Relaxed structures from a DFT study of Ca on Ir's site in Ir (Fm-3m)

They can include metastable forms and reference structures, such as a clean host or a free molecule. Learned potentials proposed many of the starting structures, and made any amorphous part.

A periodic cell (CaIr215), relaxed in r2SCAN:
216
Lattice="0 11.5368 11.5368 11.5368 0 11.5368 11.5368 11.5368 0" pbc="T T T"
Ca 0 0 0
Ir 1.961 1.961 0
Ir 3.87 3.87 0
Ir 5.768 5.768 0
Ir 7.667 7.667 0
Ir 9.576 9.576 0
Ir 3.849 1.925 1.925
Ir 1.925 3.849 1.925
Ir 5.771 3.846 1.926
Ir 3.846 5.771 1.926
Ir 7.691 5.766 1.926
Ir 5.766 7.691 1.926
Ir 9.612 7.688 1.925
Ir 7.688 9.612 1.925
Ir 1.961 0 1.961
Ir 0 1.961 1.961
Ir 11.537 9.576 1.961
Ir 9.576 11.537 1.961
Ir 1.925 1.925 3.849
Ir 5.771 1.926 3.846
Ir 3.845 3.845 3.845
Ir 7.691 3.846 3.846
Ir 1.926 5.771 3.846
Ir 5.768 5.768 3.847
Ir 9.611 5.766 3.846
Ir 3.846 7.691 3.846
Ir 7.692 7.692 3.845
Ir 5.766 9.611 3.846
Ir 9.612 9.612 3.849
Ir 13.462 9.612 3.849
Ir 11.537 11.537 3.823
Ir 9.612 13.462 3.849
Ir 3.87 0 3.87
Ir 0 3.87 3.87
Ir 11.537 7.667 3.87
Ir 7.667 11.537 3.87
Ir 5.768 0 5.768
Ir 3.846 1.926 5.771
Ir 7.691 1.926 5.766
Ir 1.926 3.846 5.771
Ir 5.768 3.847 5.768
Ir 9.611 3.846 5.766
Ir 0 5.768 5.768
Ir 3.847 5.768 5.768
Ir 7.69 5.768 5.768
Ir 11.537 5.768 5.768
Ir 1.926 7.691 5.766
Ir 5.768 7.69 5.768
Ir 9.611 7.691 5.771
Ir 13.463 7.691 5.771
Ir 3.846 9.611 5.766
Ir 7.691 9.611 5.771
Ir 11.537 9.615 5.768
Ir 15.382 9.611 5.771
Ir 5.768 11.537 5.768
Ir 9.615 11.537 5.768
Ir 13.459 11.537 5.768
Ir 7.691 13.463 5.771
Ir 11.537 13.459 5.768
Ir 9.611 15.382 5.771
Ir 7.667 0 7.667
Ir 5.766 1.926 7.691
Ir 9.612 1.925 7.688
Ir 3.846 3.846 7.691
Ir 7.692 3.845 7.692
Ir 11.537 3.87 7.667
Ir 1.926 5.766 7.691
Ir 5.768 5.768 7.69
Ir 9.611 5.771 7.691
Ir 13.463 5.771 7.691
Ir 0 7.667 7.667
Ir 3.845 7.692 7.692
Ir 7.691 7.691 7.691
Ir 11.537 7.693 7.693
Ir 15.383 7.691 7.691
Ir 1.925 9.612 7.688
Ir 5.771 9.611 7.691
Ir 9.614 9.614 7.692
Ir 13.459 9.614 7.692
Ir 17.303 9.611 7.691
Ir 3.87 11.537 7.667
Ir 7.693 11.537 7.693
Ir 11.537 11.537 7.692
Ir 15.381 11.537 7.693
Ir 5.771 13.463 7.691
Ir 9.614 13.459 7.692
Ir 13.459 13.459 7.692
Ir 7.691 15.383 7.691
Ir 11.537 15.381 7.693
Ir 9.611 17.303 7.691
Ir 9.576 0 9.576
Ir 7.688 1.925 9.612
Ir 11.537 1.961 9.576
Ir 5.766 3.846 9.611
Ir 9.612 3.849 9.612
Ir 13.462 3.849 9.612
Ir 3.846 5.766 9.611
Ir 7.691 5.771 9.611
Ir 11.537 5.768 9.615
Ir 15.382 5.771 9.611
Ir 1.925 7.688 9.612
Ir 5.771 7.691 9.611
Ir 9.614 7.692 9.614
Ir 13.459 7.692 9.614
Ir 17.303 7.691 9.611
Ir 0 9.576 9.576
Ir 3.849 9.612 9.612
Ir 7.692 9.614 9.614
Ir 11.537 9.614 9.614
Ir 15.382 9.614 9.614
Ir 19.225 9.612 9.612
Ir 1.961 11.537 9.576
Ir 5.768 11.537 9.615
Ir 9.614 11.537 9.614
Ir 13.459 11.537 9.614
Ir 17.305 11.537 9.615
Ir 3.849 13.462 9.612
Ir 7.692 13.459 9.614
Ir 11.537 13.459 9.614
Ir 15.382 13.459 9.614
Ir 5.771 15.382 9.611
Ir 9.614 15.382 9.614
Ir 13.459 15.382 9.614
Ir 7.691 17.303 9.611
Ir 11.537 17.305 9.615
Ir 9.612 19.225 9.612
Ir 9.576 1.961 11.537
Ir 11.537 3.823 11.537
Ir 7.667 3.87 11.537
Ir 5.768 5.768 11.537
Ir 9.615 5.768 11.537
Ir 13.459 5.768 11.537
Ir 3.87 7.667 11.537
Ir 7.693 7.693 11.537
Ir 11.537 7.692 11.537
Ir 15.381 7.693 11.537
Ir 1.961 9.576 11.537
Ir 5.768 9.615 11.537
Ir 9.614 9.614 11.537
Ir 13.459 9.614 11.537
Ir 17.305 9.615 11.537
Ir 3.823 11.537 11.537
Ir 7.692 11.537 11.537
Ir 11.537 11.537 11.537
Ir 15.382 11.537 11.537
Ir 19.251 11.537 11.537
Ir 5.768 13.459 11.537
Ir 9.614 13.459 11.537
Ir 13.459 13.459 11.537
Ir 17.305 13.459 11.537
Ir 7.693 15.381 11.537
Ir 11.537 15.382 11.537
Ir 15.381 15.381 11.537
Ir 9.615 17.305 11.537
Ir 13.459 17.305 11.537
Ir 11.537 19.251 11.537
Ir 9.612 3.849 13.462
Ir 7.691 5.771 13.463
Ir 11.537 5.768 13.459
Ir 5.771 7.691 13.463
Ir 9.614 7.692 13.459
Ir 13.459 7.692 13.459
Ir 3.849 9.612 13.462
Ir 7.692 9.614 13.459
Ir 11.537 9.614 13.459
Ir 15.382 9.614 13.459
Ir 5.768 11.537 13.459
Ir 9.614 11.537 13.459
Ir 13.459 11.537 13.459
Ir 17.305 11.537 13.459
Ir 7.692 13.459 13.459
Ir 11.537 13.459 13.459
Ir 15.382 13.459 13.459
Ir 19.225 13.462 13.462
Ir 9.614 15.382 13.459
Ir 13.459 15.382 13.459
Ir 17.303 15.382 13.463
Ir 11.537 17.305 13.459
Ir 15.382 17.303 13.463
Ir 13.462 19.225 13.462
Ir 9.611 5.771 15.382
Ir 7.691 7.691 15.383
Ir 11.537 7.693 15.381
Ir 5.771 9.611 15.382
Ir 9.614 9.614 15.382
Ir 13.459 9.614 15.382
Ir 7.693 11.537 15.381
Ir 11.537 11.537 15.382
Ir 15.381 11.537 15.381
Ir 9.614 13.459 15.382
Ir 13.459 13.459 15.382
Ir 17.303 13.463 15.382
Ir 11.537 15.381 15.381
Ir 15.383 15.383 15.383
Ir 19.229 15.381 15.381
Ir 13.463 17.303 15.382
Ir 17.305 17.305 15.383
Ir 15.381 19.229 15.381
Ir 9.611 7.691 17.303
Ir 7.691 9.611 17.303
Ir 11.537 9.615 17.305
Ir 9.615 11.537 17.305
Ir 13.459 11.537 17.305
Ir 11.537 13.459 17.305
Ir 15.382 13.463 17.303
Ir 13.463 15.382 17.303
Ir 17.305 15.383 17.305
Ir 15.383 17.305 17.305
Ir 19.227 17.305 17.305
Ir 17.305 19.227 17.305
Ir 9.612 9.612 19.225
Ir 13.462 13.462 19.225
Ir 15.381 15.381 19.229
Ir 17.305 17.305 19.227
Ir 19.229 19.229 19.229
Ir 11.537 11.537 19.251
